Relaxed structures from a DFT study of the C vacancy at the threading edge (a-type) dislocation in SiC (P63mc)

They can include metastable forms and reference structures, such as a clean host or a free molecule. Learned potentials proposed many of the starting structures, and made any amorphous part.

The defect in the perfect supercell (C239Si240, charge -2), relaxed in r2SCAN:
479
Lattice="15.3883 -15.992 0 15.3883 15.992 0 0 0 10.0766" pbc="T T T"
Si 16.883 -13.362 0.039
Si 13.832 -13.326 0.003
Si 12.301 -10.655 0.002
Si 15.38 -10.667 0.009
Si 18.449 -10.677 0.014
Si 10.766 -7.992 0
Si 13.847 -7.996 0.003
Si 16.925 -8 0.004
Si 20.002 -8.002 0.002
Si 6.149 -5.332 0.002
Si 9.227 -5.328 0.001
Si 12.308 -5.329 0.001
Si 15.389 -5.331 0
Si 4.603 -2.668 0.009
Si 7.684 -2.664 0.005
Si 10.766 -2.664 0.002
Si 13.848 -2.665 0
Si 3.022 -0.018 0.039
Si 6.128 -0.004 0.015
Si 9.219 0 0.005
Si 12.304 0 0
Si 4.588 2.652 0.023
Si 7.677 2.662 0.008
Si 10.762 2.664 0.001
Si 6.143 5.324 0.007
Si 9.226 5.33 0.001
Si 18.464 10.65 0.001
Si 16.917 13.312 0.003
Si 30.635 -0.081 0.051
C 27.767 0.046 1.85
C 13.923 13.359 1.85
C 16.866 -13.371 1.92
C 13.805 -13.252 1.884
C 18.446 -10.676 1.902
C 12.293 -10.627 1.887
C 15.382 -10.65 1.896
C 7.692 -7.994 1.887
C 10.765 -7.981 1.888
C 13.848 -7.987 1.891
C 16.927 -7.992 1.892
C 20 -8 1.891
C 6.157 -5.334 1.89
C 9.23 -5.325 1.89
C 12.31 -5.325 1.89
C 15.39 -5.327 1.889
C 18.47 -5.329 1.888
C 21.549 -5.33 1.884
C 24.632 -5.323 1.878
C 4.619 -2.675 1.896
C 7.691 -2.665 1.894
C 10.769 -2.663 1.891
C 13.85 -2.663 1.889
C 16.931 -2.665 1.887
C 20.013 -2.666 1.883
C 23.099 -2.663 1.877
C 26.193 -2.649 1.866
C 3.004 -0.028 1.92
C 6.128 -0.007 1.903
C 9.22 -0.001 1.894
C 12.305 0 1.89
C 15.388 -0.001 1.887
C 18.47 -0.003 1.884
C 21.555 -0.002 1.88
C 24.651 0.002 1.875
C 4.582 2.649 1.911
C 7.677 2.661 1.897
C 10.762 2.663 1.891
C 13.845 2.662 1.887
C 16.926 2.661 1.885
C 20.006 2.66 1.882
C 23.082 2.664 1.879
C 26.147 2.685 1.877
C 6.142 5.324 1.896
C 9.226 5.33 1.89
C 12.305 5.327 1.886
C 15.385 5.324 1.884
C 18.466 5.322 1.883
C 21.544 5.325 1.883
C 24.615 5.34 1.883
C 7.693 7.996 1.887
C 10.773 8.001 1.883
C 13.848 7.989 1.881
C 16.93 7.981 1.882
C 20.01 7.981 1.886
C 15.398 10.636 1.878
C 18.483 10.628 1.887
C 12.328 10.68 1.876
C 16.968 13.251 1.884
Si 29.769 -0.582 2.285
Si 16.894 -11.585 2.536
Si 13.83 -11.525 2.518
Si 9.23 -8.881 2.517
Si 12.302 -8.87 2.519
Si 15.387 -8.884 2.524
Si 18.458 -8.896 2.525
Si 21.541 -8.888 2.522
Si 7.692 -6.218 2.52
Si 10.767 -6.212 2.52
Si 13.85 -6.216 2.521
Si 16.93 -6.219 2.521
Si 20.01 -6.221 2.518
Si 23.095 -6.213 2.513
Si 6.15 -3.554 2.524
Si 12.308 -3.55 2.521
Si 15.391 -3.552 2.519
Si 18.474 -3.553 2.516
Si 21.561 -3.55 2.511
Si 9.227 -3.55 2.522
Si 24.658 -3.536 2.504
Si 4.565 -0.898 2.537
Si 7.672 -0.888 2.527
Si 10.762 -0.887 2.522
Si 13.847 -0.887 2.519
Si 16.931 -0.889 2.516
Si 20.018 -0.889 2.513
Si 23.114 -0.884 2.506
Si 26.258 -0.862 2.487
Si 3.017 1.744 2.544
Si 6.127 1.769 2.532
Si 9.218 1.776 2.524
Si 12.303 1.777 2.52
Si 15.386 1.776 2.517
Si 18.469 1.774 2.514
Si 21.551 1.774 2.51
Si 24.634 1.777 2.505
Si 27.704 1.785 2.491
Si 4.595 4.427 2.531
Si 7.683 4.439 2.524
Si 10.765 4.442 2.519
Si 13.845 4.442 2.516
Si 16.926 4.439 2.514
Si 20.007 4.437 2.514
Si 23.085 4.438 2.512
Si 26.157 4.45 2.511
Si 9.234 7.112 2.517
Si 12.31 7.11 2.513
Si 15.387 7.106 2.512
Si 18.467 7.1 2.514
Si 21.546 7.1 2.516
Si 10.791 9.792 2.507
Si 13.856 9.778 2.505
Si 16.931 9.763 2.511
Si 20.009 9.757 2.518
Si 15.397 12.436 2.491
Si 18.475 12.409 2.518
Si 12.384 12.504 2.487
Si 15.25 -14.277 2.584
Si 1.414 -0.977 2.585
C 13.842 -11.528 4.413
C 16.923 -11.546 4.431
C 9.233 -8.881 4.412
C 12.307 -8.871 4.415
C 15.387 -8.877 4.419
C 18.465 -8.884 4.421
C 21.543 -8.885 4.417
C 7.695 -6.22 4.415
C 10.77 -6.212 4.415
C 13.849 -6.212 4.416
C 16.929 -6.215 4.416
C 20.009 -6.218 4.413
C 23.089 -6.217 4.409
C 6.157 -3.557 4.419
C 9.231 -3.551 4.417
C 15.39 -3.55 4.414
C 18.471 -3.552 4.412
C 21.553 -3.552 4.407
C 12.309 -3.549 4.416
C 24.638 -3.547 4.399
C 4.614 -0.893 4.432
C 7.688 -0.888 4.423
C 10.767 -0.886 4.417
C 13.848 -0.886 4.414
C 16.929 -0.888 4.411
C 20.012 -0.888 4.408
C 23.097 -0.886 4.401
C 26.191 -0.88 4.384
C 29.309 -0.849 4.359
C 3.062 1.769 4.441
C 6.144 1.775 4.428
C 9.225 1.777 4.419
C 12.306 1.777 4.415
C 15.386 1.776 4.412
C 18.467 1.775 4.409
C 21.548 1.775 4.406
C 24.627 1.78 4.401
C 27.707 1.795 4.394
C 4.609 4.439 4.427
C 7.689 4.442 4.42
C 10.767 4.442 4.414
C 13.846 4.44 4.411
C 16.926 4.439 4.41
C 20.006 4.438 4.409
C 23.084 4.441 4.408
C 26.159 4.451 4.407
C 9.234 7.109 4.412
C 12.311 7.107 4.408
C 15.388 7.103 4.408
C 18.468 7.1 4.41
C 21.547 7.102 4.411
C 10.781 9.779 4.402
C 13.855 9.771 4.401
C 16.933 9.764 4.407
C 20.011 9.762 4.414
C 15.408 12.433 4.394
C 18.479 12.42 4.413
C 12.335 12.455 4.385
C 15.386 -14.175 4.482
C 1.571 -0.911 4.483
Si 13.849 -13.309 5.046
Si 12.308 -10.655 5.036
Si 15.381 -10.661 5.044
Si 18.456 -10.666 5.049
Si 7.695 -7.997 5.036
Si 10.77 -7.991 5.038
Si 13.848 -7.993 5.04
Si 16.926 -7.996 5.042
Si 20.004 -7.997 5.04
Si 6.154 -5.333 5.039
Si 9.23 -5.328 5.039
Si 12.309 -5.328 5.039
Si 15.39 -5.329 5.038
Si 18.47 -5.33 5.037
Si 21.552 -5.329 5.032
Si 24.634 -5.321 5.026
Si 4.609 -2.67 5.045
Si 7.688 -2.665 5.043
Si 10.768 -2.663 5.04
Si 13.849 -2.664 5.038
Si 16.931 -2.665 5.035
Si 20.015 -2.665 5.032
Si 23.102 -2.662 5.025
Si 26.192 -2.65 5.011
Si 6.142 -0.003 5.05
Si 9.223 0 5.043
Si 12.306 0.001 5.039
Si 15.389 0 5.036
Si 18.473 -0.001 5.032
Si 21.559 -0.002 5.027
Si 24.653 -0.001 5.014
Si 27.763 0 4.976
Si 7.681 2.664 5.045
Si 10.764 2.666 5.039
Si 13.846 2.666 5.036
Si 16.928 2.664 5.034
Si 20.011 2.661 5.031
Si 23.094 2.661 5.028
Si 26.175 2.664 5.023
Si 6.146 5.327 5.044
Si 9.228 5.333 5.038
Si 12.307 5.333 5.034
Si 15.387 5.331 5.033
Si 18.468 5.327 5.033
Si 21.548 5.326 5.033
Si 24.625 5.33 5.032
Si 7.695 7.999 5.035
Si 10.775 8.005 5.03
Si 13.85 8.002 5.029
Si 16.928 7.995 5.032
Si 20.007 7.99 5.035
Si 12.326 10.685 5.015
Si 15.394 10.671 5.023
Si 18.469 10.654 5.036
Si 16.94 13.316 5.046
Si 13.882 13.379 4.976
Si 16.911 -13.324 5.073
Si 0.014 0.008 5.053
Si 3.07 -0.013 5.073
Si 4.596 2.656 5.054
C 13.838 -13.306 6.925
C 12.304 -10.651 6.926
C 15.383 -10.656 6.934
C 18.46 -10.666 6.94
C 7.693 -7.996 6.925
C 10.768 -7.989 6.926
C 13.847 -7.99 6.929
C 16.926 -7.994 6.931
C 20.003 -7.998 6.93
C 6.155 -5.333 6.928
C 9.23 -5.328 6.928
C 12.309 -5.327 6.928
C 15.389 -5.328 6.928
C 18.468 -5.33 6.926
C 21.547 -5.331 6.922
C 24.627 -5.329 6.916
C 4.615 -2.67 6.935
C 7.69 -2.665 6.932
C 10.769 -2.663 6.929
C 13.849 -2.664 6.927
C 16.929 -2.665 6.925
C 20.01 -2.666 6.921
C 23.091 -2.665 6.915
C 26.172 -2.661 6.905
C 0.001 0.001 6.941
C 6.145 0 6.941
C 9.226 0.001 6.933
C 12.306 0.001 6.928
C 15.387 -0.001 6.925
C 18.469 -0.002 6.922
C 21.55 -0.002 6.917
C 24.63 0 6.905
C 27.706 0.004 6.883
C 4.606 2.662 6.946
C 7.685 2.664 6.935
C 10.766 2.665 6.929
C 13.846 2.664 6.925
C 16.926 2.662 6.923
C 20.006 2.662 6.92
C 23.084 2.664 6.917
C 26.16 2.672 6.912
C 6.149 5.328 6.934
C 9.228 5.33 6.928
C 12.307 5.329 6.924
C 15.386 5.326 6.922
C 18.466 5.325 6.922
C 21.544 5.327 6.922
C 24.619 5.334 6.921
C 7.694 7.996 6.925
C 10.772 7.997 6.92
C 13.849 7.993 6.918
C 16.928 7.988 6.921
C 20.006 7.988 6.924
C 18.469 10.65 6.925
C 12.315 10.664 6.906
C 15.393 10.654 6.913
C 13.857 13.328 6.883
C 16.938 13.306 6.925
C 16.922 -13.331 6.964
C 3.069 0 6.965
Si 23.092 -4.44 7.548
Si 26.173 -4.432 7.542
Si 21.555 -1.778 7.549
Si 24.64 -1.774 7.541
Si 27.722 -1.765 7.532
Si 23.097 0.884 7.545
Si 26.177 0.887 7.535
Si 29.23 0.897 7.537
Si 24.626 3.552 7.549
Si 12.313 8.893 7.547
Si 15.388 8.886 7.549
Si 13.856 11.562 7.535
Si 15.391 14.204 7.537
Si 12.307 -12.435 7.559
Si 15.378 -12.442 7.571
Si 18.449 -12.449 7.587
Si 10.769 -9.77 7.556
Si 13.845 -9.773 7.561
Si 16.921 -9.776 7.566
Si 19.996 -9.778 7.566
Si 9.23 -7.105 7.558
Si 12.308 -7.106 7.559
Si 15.387 -7.108 7.56
Si 18.465 -7.109 7.56
Si 21.544 -7.108 7.556
Si 4.611 -4.445 7.561
Si 7.689 -4.441 7.561
Si 10.768 -4.441 7.559
Si 13.849 -4.442 7.558
Si 16.93 -4.443 7.557
Si 20.01 -4.443 7.554
Si 3.067 -1.782 7.571
Si 6.145 -1.778 7.567
Si 9.226 -1.777 7.562
Si 12.307 -1.777 7.559
Si 15.39 -1.778 7.556
Si 18.472 -1.779 7.553
Si 1.509 0.873 7.607
Si 4.596 0.883 7.587
Si 7.68 0.886 7.567
Si 10.764 0.888 7.561
Si 13.847 0.888 7.557
Si 16.929 0.886 7.554
Si 20.013 0.885 7.551
Si 6.14 3.548 7.57
Si 18.468 3.55 7.552
Si 21.549 3.549 7.551
Si 9.223 3.553 7.561
Si 12.305 3.554 7.556
Si 15.387 3.552 7.554
Si 7.688 6.218 7.56
Si 10.768 6.222 7.555
Si 13.847 6.221 7.552
Si 16.927 6.216 7.552
Si 20.006 6.214 7.553
Si 23.083 6.218 7.554
Si 9.236 8.889 7.551
Si 18.466 8.879 7.555
Si 21.541 8.883 7.557
Si 16.926 11.543 7.559
C 12.296 -12.421 9.449
C 10.763 -9.762 9.45
C 20.008 -4.443 9.449
C 23.087 -4.443 9.444
C 26.167 -4.439 9.437
C 18.47 -1.779 9.448
C 21.55 -1.779 9.444
C 24.631 -1.775 9.436
C 27.715 -1.769 9.429
C 16.927 0.884 9.449
C 20.007 0.884 9.446
C 23.085 0.887 9.441
C 26.152 0.896 9.425
C 29.196 0.92 9.393
C 15.385 3.548 9.449
C 18.465 3.547 9.447
C 21.542 3.55 9.445
C 24.615 3.56 9.442
C 13.846 6.213 9.447
C 16.926 6.209 9.447
C 20.004 6.211 9.448
C 23.078 6.221 9.448
C 9.232 8.885 9.447
C 12.309 8.881 9.443
C 15.389 8.872 9.442
C 18.468 8.871 9.448
C 13.851 11.536 9.425
C 16.932 11.527 9.449
C 15.393 14.163 9.393
C 18.44 -12.454 9.481
C 15.375 -12.434 9.463
C 13.844 -9.767 9.456
C 16.921 -9.772 9.46
C 19.994 -9.78 9.461
C 9.228 -7.102 9.452
C 12.308 -7.103 9.454
C 15.387 -7.105 9.455
C 18.465 -7.108 9.454
C 21.541 -7.11 9.452
C 4.615 -4.449 9.456
C 7.69 -4.441 9.455
C 10.769 -4.439 9.454
C 13.849 -4.44 9.453
C 16.929 -4.442 9.452
C 3.071 -1.789 9.463
C 6.148 -1.78 9.461
C 9.228 -1.777 9.457
C 12.308 -1.777 9.454
C 15.389 -1.778 9.451
C 1.475 0.854 9.516
C 4.586 0.878 9.481
C 7.678 0.885 9.463
C 10.764 0.886 9.456
C 13.846 0.886 9.452
C 6.138 3.547 9.466
C 12.304 3.55 9.452
C 9.222 3.55 9.457
C 7.686 6.216 9.455
C 10.766 6.217 9.45
C 21.541 8.882 9.451
Si 18.47 -5.332 10.075
Si 21.551 -5.33 10.071
Si 24.634 -5.324 10.066
Si 16.931 -2.666 10.074
Si 20.014 -2.666 10.07
Si 23.1 -2.662 10.065
Si 26.188 -2.652 10.059
Si 15.388 -0.001 10.074
Si 18.471 -0.002 10.071
Si 21.554 -0.001 10.068
Si 24.637 0.004 10.064
Si 27.707 0.019 10.072
Si 13.845 2.664 10.074
Si 16.926 2.662 10.072
Si 20.008 2.661 10.07
Si 23.086 2.662 10.067
Si 26.157 2.665 10.068
Si 12.306 5.33 10.073
Si 15.385 5.328 10.071
Si 18.465 5.325 10.071
Si 21.544 5.326 10.071
Si 24.618 5.332 10.071
Si 7.694 7.996 10.074
Si 10.774 7.999 10.07
Si 13.848 7.995 10.068
Si 16.925 7.99 10.07
Si 20.003 7.989 10.074
Si 23.079 7.996 10.075
Si 12.322 10.668 10.065
Si 15.386 10.656 10.068
Si 13.87 13.322 10.072

The defect in the perfect supercell (C239Si240, charge -2), relaxed in r2SCAN:
479
Lattice="15.3883 -15.992 0 15.3883 15.992 0 0 0 10.0766" pbc="T T T"
Si 7.69 -7.988 0
Si 6.148 -5.31 0.005
Si 9.233 -5.331 -0.001
Si 24.621 -5.331 0
Si 7.696 -2.662 0.005
Si 23.078 -2.67 -0.001
Si 26.158 -2.662 0.005
Si 4.6 -2.609 0.013
Si 6.185 0.005 0.007
Si 9.251 0.001 0.002
Si 24.604 0.001 0.002
Si 27.669 0.005 0.007
Si 13.854 2.669 -0.001
Si 16.927 2.669 -0.001
Si 20 2.669 -0.001
Si 12.314 5.338 0
Si 15.39 5.341 0.001
Si 18.464 5.341 0.001
Si 21.54 5.338 0
Si 10.775 8.004 0
Si 13.853 8.012 0.004
Si 16.927 8.015 0.005
Si 20.001 8.012 0.004
Si 12.318 10.682 0.005
Si 15.393 10.694 0.01
Si 18.461 10.694 0.01
Si 13.866 13.383 0.013
Si 16.927 13.4 0.016
Si 15.368 -15.836 0.078
Si 3.099 0.156 0.078
C 16.927 -13.411 1.853
C 13.843 -13.339 1.876
C 12.307 -10.668 1.878
C 15.388 -10.695 1.852
C 18.466 -10.695 1.852
C 7.692 -7.992 1.889
C 10.771 -8 1.883
C 13.852 -8.013 1.874
C 16.927 -8.018 1.868
C 20.002 -8.013 1.874
C 6.156 -5.325 1.894
C 9.235 -5.332 1.889
C 12.314 -5.339 1.883
C 15.39 -5.344 1.878
C 18.464 -5.344 1.878
C 21.54 -5.34 1.883
C 24.619 -5.332 1.889
C 4.623 -2.66 1.902
C 7.702 -2.666 1.894
C 10.779 -2.67 1.888
C 13.854 -2.673 1.884
C 16.927 -2.673 1.883
C 20 -2.672 1.885
C 23.075 -2.67 1.888
C 26.152 -2.666 1.895
C 6.174 -0.005 1.898
C 9.247 -0.002 1.891
C 12.319 -0.003 1.888
C 15.391 -0.003 1.886
C 18.463 -0.003 1.886
C 21.535 -0.003 1.888
C 24.607 -0.002 1.891
C 27.68 -0.005 1.898
C 4.622 2.652 1.875
C 7.705 2.663 1.886
C 10.78 2.666 1.888
C 13.854 2.667 1.888
C 16.927 2.667 1.888
C 20 2.667 1.888
C 23.074 2.666 1.888
C 26.149 2.663 1.886
C 6.159 5.324 1.878
C 9.238 5.331 1.885
C 12.315 5.335 1.889
C 15.39 5.337 1.891
C 18.464 5.337 1.891
C 21.539 5.335 1.889
C 24.616 5.331 1.886
C 7.694 7.992 1.883
C 10.774 7.999 1.889
C 13.851 8.005 1.893
C 16.927 8.007 1.894
C 20.002 8.005 1.893
C 12.31 10.667 1.895
C 15.389 10.676 1.899
C 18.465 10.676 1.899
C 13.843 13.332 1.902
C 16.927 13.344 1.907
C 3.117 -0.024 1.966
C 30.737 -0.023 1.966
Si 16.927 -11.627 2.44
Si 15.397 -14.226 2.52
Si 13.854 -11.572 2.499
Si 9.232 -8.885 2.516
Si 12.313 -8.898 2.509
Si 15.393 -8.924 2.492
Si 18.461 -8.924 2.491
Si 21.541 -8.898 2.509
Si 7.692 -6.215 2.521
Si 10.773 -6.225 2.515
Si 13.853 -6.239 2.508
Si 16.927 -6.245 2.505
Si 20.001 -6.239 2.508
Si 23.081 -6.225 2.516
Si 9.235 -3.555 2.521
Si 12.314 -3.563 2.516
Si 15.39 -3.568 2.512
Si 18.464 -3.568 2.512
Si 21.54 -3.563 2.516
Si 24.619 -3.555 2.521
Si 6.154 -3.545 2.527
Si 1.539 -0.867 2.547
Si 7.702 -0.886 2.526
Si 10.778 -0.892 2.52
Si 13.853 -0.895 2.517
Si 16.927 -0.896 2.516
Si 20.001 -0.895 2.517
Si 23.076 -0.892 2.52
Si 26.152 -0.886 2.526
Si 3.068 1.766 2.52
Si 6.154 1.775 2.514
Si 9.237 1.776 2.518
Si 12.314 1.776 2.518
Si 15.39 1.776 2.518
Si 18.464 1.776 2.518
Si 21.54 1.776 2.519
Si 24.617 1.776 2.519
Si 27.7 1.775 2.514
Si 4.611 4.42 2.499
Si 7.694 4.438 2.513
Si 10.774 4.444 2.518
Si 13.851 4.446 2.52
Si 16.927 4.447 2.52
Si 20.002 4.446 2.52
Si 23.08 4.444 2.518
Si 26.16 4.438 2.513
Si 9.233 7.107 2.516
Si 12.313 7.114 2.521
Si 15.389 7.118 2.523
Si 18.464 7.118 2.523
Si 21.541 7.114 2.521
Si 10.773 9.777 2.521
Si 13.852 9.786 2.526
Si 16.927 9.79 2.528
Si 20.002 9.787 2.526
Si 12.312 12.446 2.527
Si 15.39 12.461 2.533
Si 18.464 12.461 2.533
Si 4.63 -0.888 2.554
Si 29.224 -0.888 2.554
C 16.927 -11.545 4.346
C 15.376 -14.208 4.414
C 13.843 -11.554 4.397
C 9.229 -8.883 4.412
C 12.307 -8.888 4.404
C 15.386 -8.894 4.389
C 18.468 -8.894 4.389
C 21.547 -8.889 4.404
C 7.692 -6.215 4.417
C 10.771 -6.222 4.411
C 13.85 -6.228 4.404
C 16.927 -6.231 4.401
C 20.004 -6.228 4.404
C 23.082 -6.222 4.411
C 9.237 -3.555 4.416
C 12.314 -3.559 4.411
C 15.39 -3.562 4.407
C 18.464 -3.563 4.408
C 21.54 -3.559 4.411
C 24.617 -3.555 4.416
C 6.157 -3.548 4.424
C 1.539 -0.873 4.442
C 4.635 -0.886 4.444
C 7.708 -0.889 4.419
C 10.781 -0.891 4.414
C 13.854 -0.893 4.412
C 16.927 -0.894 4.411
C 20 -0.893 4.412
C 23.073 -0.891 4.415
C 26.146 -0.889 4.42
C 29.219 -0.886 4.444
C 3.09 1.784 4.413
C 6.167 1.775 4.41
C 9.243 1.776 4.414
C 12.317 1.776 4.413
C 15.391 1.775 4.413
C 18.463 1.775 4.413
C 21.537 1.776 4.414
C 24.611 1.776 4.414
C 27.687 1.775 4.41
C 4.623 4.438 4.396
C 7.701 4.441 4.409
C 10.778 4.443 4.413
C 13.853 4.445 4.415
C 16.927 4.445 4.416
C 20.001 4.445 4.415
C 23.076 4.444 4.413
C 26.153 4.441 4.409
C 9.237 7.108 4.412
C 12.314 7.112 4.416
C 15.39 7.114 4.418
C 18.464 7.114 4.418
C 21.54 7.113 4.416
C 10.773 9.776 4.417
C 13.851 9.782 4.422
C 16.927 9.785 4.423
C 20.002 9.782 4.422
C 12.309 12.444 4.424
C 15.388 12.454 4.43
C 18.466 12.454 4.43
Si 13.847 -13.331 5.034
Si 16.927 -13.309 4.993
Si 12.314 -10.669 5.028
Si 15.396 -10.679 5.008
Si 18.458 -10.679 5.007
Si 7.693 -7.992 5.039
Si 10.774 -8.001 5.033
Si 13.854 -8.01 5.024
Si 16.927 -8.016 5.018
Si 20 -8.011 5.024
Si 6.154 -5.32 5.045
Si 9.235 -5.331 5.038
Si 12.314 -5.339 5.032
Si 15.39 -5.345 5.028
Si 18.464 -5.345 5.028
Si 21.54 -5.339 5.032
Si 24.619 -5.331 5.038
Si 7.697 -2.661 5.043
Si 10.776 -2.669 5.037
Si 13.853 -2.673 5.033
Si 16.927 -2.675 5.032
Si 20.001 -2.673 5.034
Si 23.078 -2.669 5.037
Si 26.157 -2.661 5.044
Si 6.164 0.004 5.05
Si 9.24 -0.001 5.04
Si 12.316 -0.003 5.037
Si 15.39 -0.004 5.035
Si 18.464 -0.004 5.035
Si 21.538 -0.003 5.037
Si 24.614 -0.001 5.04
Si 4.618 2.66 5.034
Si 7.696 2.663 5.036
Si 10.775 2.665 5.037
Si 13.852 2.666 5.037
Si 16.927 2.667 5.038
Si 20.002 2.666 5.038
Si 23.079 2.665 5.037
Si 26.158 2.663 5.036
Si 6.151 5.322 5.028
Si 9.233 5.33 5.035
Si 12.312 5.335 5.038
Si 15.389 5.337 5.04
Si 18.465 5.337 5.04
Si 21.541 5.335 5.038
Si 24.621 5.33 5.035
Si 7.692 7.991 5.032
Si 10.772 8 5.039
Si 13.851 8.007 5.042
Si 16.927 8.01 5.044
Si 20.003 8.007 5.042
Si 12.312 10.672 5.045
Si 15.389 10.681 5.049
Si 18.465 10.682 5.049
Si 15.386 -15.968 5.061
Si 4.617 -2.648 5.061
Si 3.08 0.023 5.061
Si 27.69 0.004 5.05
Si 13.848 13.344 5.061
Si 16.927 13.355 5.061
C 16.927 -13.256 6.827
C 15.385 -15.956 6.942
C 13.834 -13.327 6.911
C 12.304 -10.664 6.915
C 15.383 -10.663 6.896
C 18.47 -10.663 6.896
C 7.69 -7.99 6.928
C 10.769 -7.997 6.921
C 13.848 -8.003 6.913
C 16.927 -8.008 6.909
C 20.006 -8.003 6.913
C 6.151 -5.319 6.935
C 9.233 -5.33 6.927
C 12.312 -5.335 6.921
C 15.389 -5.339 6.917
C 18.465 -5.34 6.917
C 21.542 -5.336 6.921
C 24.62 -5.33 6.927
C 7.699 -2.662 6.932
C 10.777 -2.667 6.926
C 13.853 -2.67 6.923
C 16.927 -2.671 6.921
C 20.001 -2.67 6.923
C 23.077 -2.667 6.926
C 26.155 -2.662 6.932
C 4.611 -2.645 6.949
C 3.081 0.036 6.941
C 6.173 0.006 6.933
C 9.246 0 6.928
C 12.319 -0.001 6.926
C 15.391 -0.002 6.925
C 18.463 -0.002 6.925
C 21.535 -0.001 6.926
C 24.608 0 6.928
C 27.681 0.006 6.934
C 4.631 2.664 6.911
C 7.706 2.666 6.925
C 10.781 2.667 6.926
C 13.854 2.668 6.927
C 16.927 2.668 6.927
C 20 2.668 6.927
C 23.073 2.667 6.926
C 26.148 2.666 6.925
C 6.161 5.328 6.915
C 9.239 5.333 6.924
C 12.316 5.336 6.927
C 15.39 5.338 6.929
C 18.464 5.338 6.929
C 21.538 5.336 6.928
C 24.614 5.333 6.924
C 7.696 7.995 6.921
C 10.776 8.002 6.928
C 13.853 8.007 6.931
C 16.927 8.008 6.933
C 20.001 8.007 6.931
C 12.314 10.673 6.935
C 15.391 10.679 6.938
C 18.463 10.679 6.938
C 13.855 13.347 6.95
C 16.927 13.356 6.948
Si 15.392 -12.448 7.547
Si 18.462 -12.449 7.546
Si 13.856 -9.789 7.543
Si 16.927 -9.799 7.536
Si 19.998 -9.789 7.543
Si 12.315 -7.117 7.55
Si 15.391 -7.125 7.544
Si 18.463 -7.125 7.544
Si 21.539 -7.117 7.55
Si 16.927 -4.454 7.549
Si 12.312 -12.443 7.555
Si 10.774 -9.777 7.552
Si 9.234 -7.107 7.556
Si 13.852 -4.452 7.551
Si 20.001 -4.452 7.551
Si 4.611 -4.416 7.572
Si 7.695 -4.436 7.562
Si 10.775 -4.446 7.556
Si 23.079 -4.446 7.556
Si 26.159 -4.436 7.562
Si 6.158 -1.764 7.568
Si 9.237 -1.776 7.56
Si 12.315 -1.78 7.556
Si 15.39 -1.782 7.554
Si 18.464 -1.782 7.554
Si 21.539 -1.78 7.556
Si 24.617 -1.776 7.56
Si 27.697 -1.764 7.568
Si 3.069 -1.719 7.586
Si 4.625 0.897 7.574
Si 7.704 0.891 7.564
Si 10.779 0.889 7.558
Si 13.854 0.889 7.556
Si 16.927 0.889 7.556
Si 20 0.889 7.557
Si 23.075 0.889 7.558
Si 26.15 0.891 7.564
Si 29.229 0.897 7.574
Si 1.539 1.021 7.587
Si 6.154 3.549 7.555
Si 9.236 3.554 7.556
Si 12.314 3.558 7.558
Si 15.39 3.56 7.558
Si 18.464 3.56 7.558
Si 21.54 3.558 7.558
Si 24.617 3.554 7.557
Si 7.692 6.215 7.552
Si 10.773 6.224 7.557
Si 13.851 6.23 7.56
Si 16.927 6.232 7.561
Si 20.003 6.23 7.56
Si 23.081 6.224 7.557
Si 9.231 8.885 7.556
Si 12.313 8.897 7.562
Si 15.39 8.905 7.565
Si 18.464 8.905 7.565
Si 21.541 8.897 7.562
Si 13.854 11.576 7.572
Si 16.927 11.586 7.574
Si 15.397 14.274 7.586
C 15.39 -12.523 9.405
C 18.463 -12.524 9.405
C 12.287 -12.439 9.447
C 10.767 -9.773 9.446
C 13.858 -9.801 9.436
C 16.927 -9.811 9.427
C 19.995 -9.802 9.436
C 12.315 -7.119 9.445
C 15.391 -7.126 9.439
C 18.462 -7.126 9.439
C 21.539 -7.119 9.445
C 13.853 -4.451 9.446
C 16.927 -4.452 9.444
C 20 -4.451 9.446
C 15.391 -1.781 9.449
C 18.463 -1.781 9.449
C 6.179 3.553 9.447
C 7.699 6.219 9.446
C 9.232 -7.107 9.451
C 4.61 -4.409 9.465
C 7.697 -4.439 9.456
C 10.777 -4.447 9.451
C 23.077 -4.447 9.451
C 26.156 -4.44 9.457
C 6.169 -1.773 9.461
C 9.243 -1.778 9.455
C 12.318 -1.78 9.451
C 21.536 -1.78 9.451
C 24.611 -1.779 9.455
C 27.685 -1.773 9.462
C 3.062 -1.687 9.477
C 4.706 0.89 9.454
C 7.732 0.889 9.457
C 10.791 0.889 9.453
C 13.858 0.89 9.451
C 16.927 0.89 9.451
C 19.996 0.89 9.452
C 23.063 0.889 9.453
C 26.122 0.889 9.457
C 29.149 0.89 9.455
C 9.248 3.557 9.451
C 12.32 3.559 9.453
C 15.391 3.561 9.453
C 18.463 3.561 9.453
C 21.534 3.56 9.453
C 24.605 3.557 9.451
C 10.778 6.226 9.452
C 13.853 6.231 9.455
C 16.927 6.232 9.456
C 20 6.231 9.455
C 23.076 6.226 9.452
C 9.233 8.885 9.451
C 12.315 8.899 9.457
C 15.39 8.906 9.46
C 18.463 8.906 9.46
C 21.539 8.899 9.457
C 13.856 11.582 9.466
C 16.927 11.593 9.468
C 15.403 14.305 9.477
Si 16.927 -13.977 9.894
Si 15.409 -10.762 10.038
Si 18.445 -10.762 10.037
Si 13.854 -13.332 10.051
Si 12.313 -10.673 10.063
Si 10.773 -8.001 10.07
Si 13.857 -8.028 10.061
Si 16.927 -8.04 10.056
Si 19.996 -8.029 10.061
Si 15.391 -5.352 10.066
Si 18.463 -5.352 10.066
Si 12.315 -5.344 10.07
Si 21.539 -5.344 10.07
Si 10.776 -2.67 10.075
Si 13.853 -2.675 10.072
Si 16.927 -2.676 10.07
Si 20.001 -2.675 10.072
Si 12.32 -0.002 10.075
Si 15.391 -0.003 10.074
Si 18.463 -0.003 10.074
Si 21.534 -0.002 10.075
Si 4.611 2.66 10.051
Si 7.703 2.666 10.073
Si 10.779 2.668 10.075
Si 23.074 2.668 10.075
Si 26.151 2.666 10.073
Si 6.153 5.319 10.063
Si 9.235 5.333 10.072
Si 24.618 5.333 10.073
Si 7.693 7.991 10.07
